Relaxed surfaces of Sr3W2O7 (I4/mmm)

Miller indices refer to the conventional cell with roughly a = 4.0 Å, c = 20.8 Å. A slab's termination, or an adsorbate's site, needn't be the most stable one. Unless it was free, the lattice is the bulk crystal's, which may come from another functional.

A (001) slab (28 O, 12 Sr and 8 W atoms), relaxed in r2SCAN with the first 20 atoms held:
48
Lattice="3.9366 0 0 0 7.987 0 0 0 33.9294" pbc="T T F"
W 0 0 13.798
O 1.968 0 13.789
O 0 1.997 13.788
W 0 3.994 13.798
O 1.968 3.994 13.789
O 0 5.99 13.788
Sr 1.968 1.997 15.652
Sr 1.968 5.99 15.652
O 0 0 15.855
O 0 3.994 15.855
O 1.968 1.997 18.074
O 1.968 5.99 18.074
Sr 0 0 18.278
Sr 0 3.993 18.278
O 1.968 0 20.141
O 0 1.997 20.14
W 1.968 1.997 20.131
O 1.968 3.994 20.141
O 0 5.99 20.14
W 1.968 5.99 20.131
O 0 0 7.738
O 0 3.994 7.738
Sr 1.968 1.996 7.92
Sr 1.968 5.99 7.92
W 0 0 9.749
W 0 3.994 9.749
O 1.968 0 9.765
O 0 1.997 9.755
O 1.968 3.994 9.765
O 0 5.99 9.755
O 0 0 11.777
Sr 1.968 1.997 11.792
O 0 3.994 11.777
Sr 1.968 5.99 11.792
Sr 0 0 22.137
Sr 0 3.994 22.137
O 1.968 1.997 22.153
O 1.968 5.99 22.153
O 1.968 0 24.174
O 0 1.997 24.164
W 1.968 1.997 24.181
O 1.968 3.993 24.174
O 0 5.99 24.164
W 1.968 5.99 24.181
Sr 0 0.001 26.01
Sr 0 3.994 26.01
O 1.968 1.997 26.192
O 1.968 5.99 26.192

A (101) slab (56 O, 24 Sr and 16 W atoms, net moment 7.6 μB), relaxed in r2SCAN with the first 46 atoms held:
96
Lattice="7.8731 0 0 1.9683 10.5645 0 0 0 31.0861" pbc="T T F"
O 1.968 10.477 12.002
O 5.905 10.477 12.002
Sr 3.937 8.647 12.354
Sr 7.873 8.647 12.354
O 3.937 6.268 12.811
O 7.873 6.268 12.811
O 1.968 4.239 13.202
W 3.937 4.249 13.2
O 5.905 4.239 13.202
W 7.873 4.249 13.2
O 3.937 2.264 13.582
O 7.873 2.264 13.582
O 1.968 0.289 13.963
W 3.937 0.28 13.964
O 5.905 0.289 13.963
W 7.873 0.28 13.964
O 1.968 8.825 14.353
O 5.905 8.825 14.353
Sr 1.968 6.446 14.811
Sr 5.905 6.446 14.811
O 3.937 4.616 15.163
O 7.873 4.616 15.163
Sr 1.968 2.642 15.543
Sr 5.905 2.642 15.543
O 3.937 0.667 15.923
O 7.873 0.667 15.923
Sr 3.937 9.402 16.275
Sr 7.873 9.402 16.275
O 3.937 7.023 16.733
O 7.873 7.023 16.733
O 1.968 4.994 17.123
W 3.937 5.004 17.122
O 5.905 4.994 17.123
W 7.873 5.004 17.122
O 3.937 3.019 17.504
O 7.873 3.019 17.504
O 1.968 1.044 17.884
W 3.937 1.035 17.886
O 5.905 1.044 17.884
W 7.873 1.035 17.886
O 1.968 9.579 18.275
O 5.905 9.579 18.275
Sr 1.968 7.201 18.732
Sr 5.905 7.201 18.732
O 3.937 5.371 19.084
O 7.873 5.371 19.084
Sr 1.958 1.117 7.985
O 2.127 9.517 8.209
O 5.751 9.505 8.216
Sr 7.88 7.971 8.625
Sr 3.934 7.875 8.714
O 5.907 3.511 9.134
W 3.978 3.537 9.224
W 7.84 3.561 9.206
O 3.937 5.533 9.25
O 7.877 5.577 9.209
O 1.97 3.442 9.346
O 3.92 1.491 9.613
O 7.895 1.507 9.618
W 1.944 10.133 10.023
W 5.93 10.131 10.024
O 7.871 10.107 10.051
O 3.939 10.151 10.138
O 1.959 8.115 10.519
O 5.915 8.117 10.528
Sr 1.956 5.652 10.857
Sr 5.92 5.673 10.876
O 3.963 3.737 11.293
O 7.842 3.766 11.286
Sr 5.912 1.924 11.493
Sr 1.965 1.933 11.602
Sr 5.909 3.35 19.484
Sr 1.961 3.359 19.593
O 3.91 1.546 19.793
O 7.904 1.518 19.8
Sr 3.921 10.175 20.21
Sr 7.886 10.196 20.229
O 3.927 7.731 20.558
O 7.883 7.733 20.568
O 5.902 5.697 20.948
O 1.971 5.741 21.035
W 3.911 5.717 21.062
W 7.898 5.715 21.063
O 3.953 3.793 21.473
O 7.852 3.777 21.468
O 5.903 1.841 21.74
O 5.905 10.315 21.837
W 3.895 1.746 21.862
W 7.906 1.723 21.88
O 1.964 10.271 21.877
O 1.966 1.773 21.952
Sr 5.908 7.973 22.372
Sr 1.961 7.877 22.461
O 4.09 6.343 22.87
O 7.714 6.33 22.877
Sr 5.915 4.167 23.101

A (103) slab (56 O, 24 Sr and 16 W atoms), relaxed in r2SCAN with the first 38 atoms held:
96
Lattice="7.8731 0 0 1.9683 11.9794 0 0 0 29.2334" pbc="T T F"
W 1.968 9.736 12.169
O 3.937 9.727 12.164
W 5.905 9.736 12.169
O 7.873 9.727 12.164
O 1.968 2.457 12.578
O 5.905 2.457 12.578
Sr 3.937 6.987 12.888
Sr 7.873 6.987 12.888
O 1.968 11.517 13.197
O 5.905 11.517 13.197
W 1.968 4.238 13.606
O 3.937 4.247 13.611
W 5.905 4.238 13.606
O 7.873 4.247 13.611
O 1.968 8.728 13.893
O 5.905 8.728 13.893
Sr 3.937 1.635 14.409
Sr 7.873 1.635 14.409
O 1.968 5.989 14.617
O 5.905 5.989 14.617
Sr 3.937 10.342 14.825
Sr 7.873 10.342 14.825
O 1.968 3.249 15.341
O 5.905 3.249 15.341
W 1.968 7.739 15.627
O 3.937 7.73 15.622
W 5.905 7.739 15.627
O 7.873 7.73 15.622
O 1.968 0.46 16.036
O 5.905 0.46 16.036
Sr 3.937 4.99 16.346
Sr 7.873 4.99 16.346
O 1.968 9.52 16.656
O 5.905 9.52 16.656
W 1.968 2.242 17.065
O 3.937 2.25 17.07
W 5.905 2.242 17.065
O 7.873 2.25 17.07
O 3.939 1.414 7.697
O 1.975 10.113 7.76
Sr 1.783 2.38 8.023
Sr 6.088 2.39 8.027
O 1.973 7.22 8.546
O 5.906 7.465 8.675
W 1.966 11.657 8.679
O 3.951 11.815 8.824
O 7.854 11.796 8.817
W 3.937 0.001 8.907
Sr 3.843 8.807 9.103
Sr 7.971 8.809 9.097
O 5.901 4.446 9.412
O 1.977 4.367 9.46
O 7.856 1.592 9.747
W 1.966 6.217 10.068
W 5.91 6.259 10.09
O 3.933 6.247 10.196
O 7.88 6.248 10.187
O 5.902 10.73 10.423
O 1.969 10.874 10.52
Sr 3.945 3.731 10.982
Sr 7.869 3.672 10.992
O 1.965 7.967 11.121
O 5.908 7.901 11.284
Sr 1.88 0.311 11.448
Sr 5.994 0.312 11.447
O 1.979 5.349 11.932
O 5.895 5.314 11.911
O 5.894 6.628 17.301
O 1.978 6.664 17.322
Sr 5.993 11.666 17.785
Sr 9.752 11.665 17.786
O 1.965 4.076 17.949
O 5.908 4.011 18.112
Sr 7.877 8.305 18.242
Sr 3.928 8.246 18.251
O 5.905 1.103 18.713
O 1.971 1.248 18.811
O 3.941 5.73 19.038
O 7.866 5.729 19.046
W 1.963 5.718 19.144
W 5.908 5.76 19.165
O 7.89 10.386 19.486
O 1.972 7.532 19.82
O 5.896 7.61 19.773
Sr 4.031 3.171 20.132
Sr 7.776 3.168 20.137
W 3.937 11.977 20.327
O 3.922 0.163 20.409
O 7.892 0.182 20.417
W 5.907 0.322 20.555
O 1.967 4.511 20.558
O 5.901 4.756 20.686
Sr 1.785 9.588 21.206
Sr 6.091 9.598 21.21
O 5.899 1.864 21.476
O 3.935 10.564 21.536

A (110) slab (56 O, 24 Sr and 16 W atoms), relaxed in r2SCAN with the first 40 atoms held:
96
Lattice="10.7463 0 0 2.926 10.8266 0 0 0 26.6143" pbc="T T F"
Sr 6.996 0.972 11.905
O 4.657 1.604 11.906
W 2.672 2.141 11.905
O 0.721 2.668 11.905
W 9.516 3.195 11.905
O 7.531 3.732 11.905
Sr 5.192 4.364 11.906
Sr 1.453 5.374 11.905
Sr 8.459 6.385 11.905
O 6.12 7.017 11.906
W 4.135 7.554 11.905
O 2.184 8.081 11.905
W 10.979 8.608 11.905
O 8.994 9.145 11.905
Sr 6.655 9.777 11.906
Sr 2.916 10.788 11.905
O 2.291 0.77 13.307
O 9.155 1.82 13.307
O 3.023 3.477 13.307
O 9.886 4.527 13.307
O 3.754 6.184 13.307
O 10.618 7.233 13.307
O 4.486 8.89 13.307
O 11.349 9.94 13.307
W 8.774 0.45 14.709
O 6.789 0.986 14.709
Sr 4.45 1.618 14.709
Sr 0.711 2.629 14.709
Sr 7.717 3.64 14.709
O 5.378 4.272 14.709
W 3.393 4.808 14.709
O 1.442 5.336 14.709
W 10.237 5.863 14.709
O 8.252 6.4 14.709
Sr 5.913 7.031 14.709
Sr 2.174 8.042 14.709
Sr 9.18 9.053 14.709
O 6.841 9.685 14.709
W 4.856 10.222 14.709
O 2.905 10.749 14.709
O 2.376 0.867 7.888
O 9.836 4.483 7.884
O 3.839 6.281 7.888
O 11.299 9.896 7.884
W 8.743 0.393 9.029
Sr 0.731 2.676 9.03
W 3.442 4.95 9.024
W 10.206 5.807 9.029
Sr 2.194 8.09 9.03
W 4.905 10.363 9.024
O 1.468 5.405 9.123
O 2.931 10.818 9.123
Sr 4.487 1.694 9.172
Sr 7.702 3.671 9.181
Sr 5.95 7.107 9.172
Sr 9.165 9.084 9.181
O 6.838 1.028 9.3
O 5.347 4.326 9.294
O 8.301 6.441 9.3
O 6.81 9.739 9.293
O 9.213 1.939 10.405
O 2.975 3.445 10.39
O 10.676 7.353 10.405
O 4.438 8.858 10.39
O 2.232 0.673 10.654
O 9.987 4.707 10.662
O 3.695 6.087 10.654
O 11.45 10.12 10.662
O 9.214 1.917 15.96
O 2.923 3.297 15.952
O 10.677 7.33 15.96
O 4.386 8.71 15.952
O 2.233 0.651 16.209
O 9.934 4.558 16.224
O 3.696 6.064 16.209
O 11.397 9.972 16.224
O 4.608 1.562 17.315
O 7.562 3.678 17.321
O 6.072 6.976 17.315
O 9.025 9.091 17.321
Sr 6.96 0.896 17.442
Sr 5.207 4.333 17.434
Sr 8.423 6.309 17.442
Sr 6.67 9.746 17.434
O 11.441 2.599 17.491
O 12.905 8.012 17.491
W 2.703 2.197 17.585
W 9.467 3.053 17.59
Sr 12.178 5.327 17.584
W 4.166 7.61 17.585
W 10.93 8.467 17.59
Sr 13.641 10.74 17.584
O 9.07 1.723 18.726
O 3.073 3.521 18.73
O 10.533 7.136 18.726
O 4.536 8.934 18.73
